Relaxed crystal structures

K2Cu3S3 (P-62m), relaxed in r2SCAN:
{"group": "P-62m", "cell": {"a": 6.62, "c": 5.028}, "sites": [["K", "2c", "1/3", "2/3", 0], ["Cu", "3g", 0.3255, 0, 0.5], ["S", "3g", 0.661, 0, 0.5]]}

KCu3S3 (P-62m), relaxed in r2SCAN:
{"group": "P-62m", "cell": {"a": 6.481, "c": 5.356}, "sites": [["K", "1a", 0, 0, 0], ["Cu", "3g", 0.3408, 0, 0.5], ["S", "3g", 0.6733, 0, 0.5]]}

K3Cu2S3 (P-62m), relaxed in r2SCAN:
{"group": "P-62m", "cell": {"a": 7.026, "c": 4.52}, "sites": [["K", "3f", 0.7, 0, 0], ["Cu", "2d", "1/3", "2/3", 0.5], ["S", "3g", 0.3679, 0, 0.5]]}

K2LiCu2S3 (Amm2), relaxed in r2SCAN:
{"group": "Amm2", "cell": {"a": 4.962, "b": 11.962, "c": 6.585}, "sites": [["K", "4d", 0, 0.3336, 0], ["Li", "2b", 0.5, 0, 0.2947], ["Cu", "4e", 0.5, 0.1578, 0.8348], ["S", "2b", 0.5, 0, 0.6617], ["S", "4e", 0.5, 0.1804, 0.1668]]}

KCu2S4 (P-4m2), relaxed in r2SCAN:
{"group": "P-4m2", "cell": {"a": 5.008, "c": 7.007}, "sites": [["K", "1b", 0.5, 0.5, 0], ["Cu", "1a", 0, 0, 0], ["Cu", "1d", 0, 0, 0.5], ["S", "4j", 0.2906, 0, 0.2508]]}

KCu2Si2 (I4/mmm), relaxed in r2SCAN:
{"group": "I4/mmm", "cell": {"a": 4.251, "c": 9.671}, "sites": [["K", "2a", 0, 0, 0], ["Cu", "4d", 0, 0.5, 0.25], ["Si", "4e", 0, 0, 0.3715]]}

KCu2BeS3 (Pmm2), relaxed in r2SCAN:
{"group": "Pmm2", "cell": {"a": 3.737, "b": 3.602, "c": 9.292}, "sites": [["K", "1a", 0, 0, 0], ["S", "1d", 0.5, 0.5, 0.2255], ["Cu", "1b", 0, 0.5, 0.388], ["Cu", "1c", 0.5, 0, 0.3663], ["S", "1a", 0, 0, 0.5391], ["Be", "1c", 0.5, 0, 0.682], ["S", "1d", 0.5, 0.5, 0.7922]]}
